Relaxed structures: P63/mmc BN(0001) on Fm-3m CrN(100)

10 cells of BN(0001) on 3 of CrN(100), with [5-4-10] along [01-3]; the film is strained by +0.1% and −4.9% in the plane and −1.3% along its normal. The learned potential PET-MAD placed the film on the substrate, for up to three pairs of terminations. DFT then relaxed up to 6 Å on each side of the interface, with the rest of the substrate held and the rest of the film rigid, and the same atoms of each slab alone.

The strained slab of P63/mmc BN(0001) alone (60 B and 60 N atoms), relaxed in r2SCAN+rVV10:
120
Lattice="2.9853 5.7655 0 -5.9706 5.7655 0 0 0 30.24" pbc="T T F"
B 1.517 3.611 6.938
N 1.93 4.957 6.941
N -5.233 6.686 6.872
B -3.854 7.069 6.91
N -3.438 8.414 6.867
N -1.645 10.142 6.926
B -2.662 11.105 6.897
B -0.273 1.88 7.019
N 0.143 3.225 7.046
N -2.842 6.108 7.028
B -2.063 8.798 6.972
B -3.258 4.763 7.061
B 0.923 5.915 7.107
B -1.468 6.493 7.141
N 1.34 7.26 7.148
N -1.055 7.839 7.132
N -2.248 3.803 7.199
B -0.869 4.186 7.169
N -0.453 5.531 7.205
B 0.324 8.223 7.183
N 1.463 3.624 10.3
B 1.879 4.968 10.322
B -2.897 6.121 10.349
B -5.285 6.698 10.293
N -3.909 7.083 10.276
B -3.494 8.427 10.289
N -2.118 8.812 10.314
B -1.702 10.157 10.311
N -2.716 11.119 10.271
N -0.327 1.894 10.352
B 0.088 3.238 10.365
B -2.3 3.815 10.419
N -0.924 4.2 10.433
N -3.313 4.777 10.366
B -0.509 5.544 10.425
N 0.868 5.929 10.403
N -1.523 6.507 10.41
B 1.283 7.274 10.404
B -1.106 7.851 10.39
N 0.269 8.236 10.435
B -0.303 1.89 13.64
N 0.113 3.234 13.64
B 1.488 3.62 13.64
N -2.275 3.811 13.64
B -0.9 4.196 13.64
B -3.288 4.773 13.64
N 1.904 4.964 13.64
N -0.484 5.54 13.64
B 0.891 5.926 13.64
N -2.872 6.117 13.64
B -1.497 6.503 13.64
N -5.261 6.693 13.64
B -3.885 7.079 13.64
N 1.307 7.27 13.64
N -1.081 7.846 13.64
B 0.294 8.232 13.64
N -3.469 8.423 13.64
B -2.094 8.809 13.64
N -1.678 10.153 13.64
B -2.691 11.115 13.64
N -0.305 1.892 16.835
B 0.111 3.235 16.835
N 1.486 3.621 16.835
B -2.277 3.812 16.835
N -0.902 4.198 16.835
N -3.29 4.774 16.835
B 1.902 4.965 16.835
B -0.486 5.542 16.835
N 0.889 5.928 16.835
B -2.874 6.118 16.835
N -1.499 6.504 16.835
B -5.262 6.695 16.835
N -3.887 7.081 16.835
B 1.305 7.271 16.835
B -1.083 7.848 16.835
N 0.292 8.234 16.835
B -3.471 8.424 16.835
N -2.096 8.81 16.835
B -1.68 10.154 16.835
N -2.693 11.116 16.835
B -0.281 1.883 20.115
N 0.136 3.226 20.115
B 1.51 3.612 20.115
N -2.253 3.803 20.115
B -0.878 4.189 20.115
B -3.266 4.765 20.115
N 1.927 4.956 20.115
N -0.461 5.533 20.115
B 0.913 5.918 20.115
N -2.85 6.109 20.115
B -1.475 6.495 20.115
N -5.238 6.686 20.115
B -3.863 7.072 20.115
N 1.33 7.262 20.115
N -1.059 7.839 20.115
B 0.316 8.225 20.115
N -3.447 8.415 20.115
B -2.072 8.801 20.115
N -1.656 10.145 20.115
B -2.669 11.107 20.115
N -0.35 1.894 23.398
B 0.066 3.238 23.402
N 1.441 3.624 23.398
B -2.322 3.814 23.402
N -0.947 4.2 23.398
N -3.335 4.777 23.398
B 1.857 4.967 23.402
B -0.531 5.544 23.402
N 0.844 5.93 23.398
B -2.92 6.12 23.402
N -1.544 6.506 23.398
B -5.308 6.697 23.402
N -3.932 7.083 23.398
B 1.26 7.274 23.402
B -1.128 7.85 23.402
N 0.247 8.236 23.398
B -3.517 8.427 23.402
N -2.141 8.812 23.398
B -1.725 10.156 23.402
N -2.738 11.119 23.398
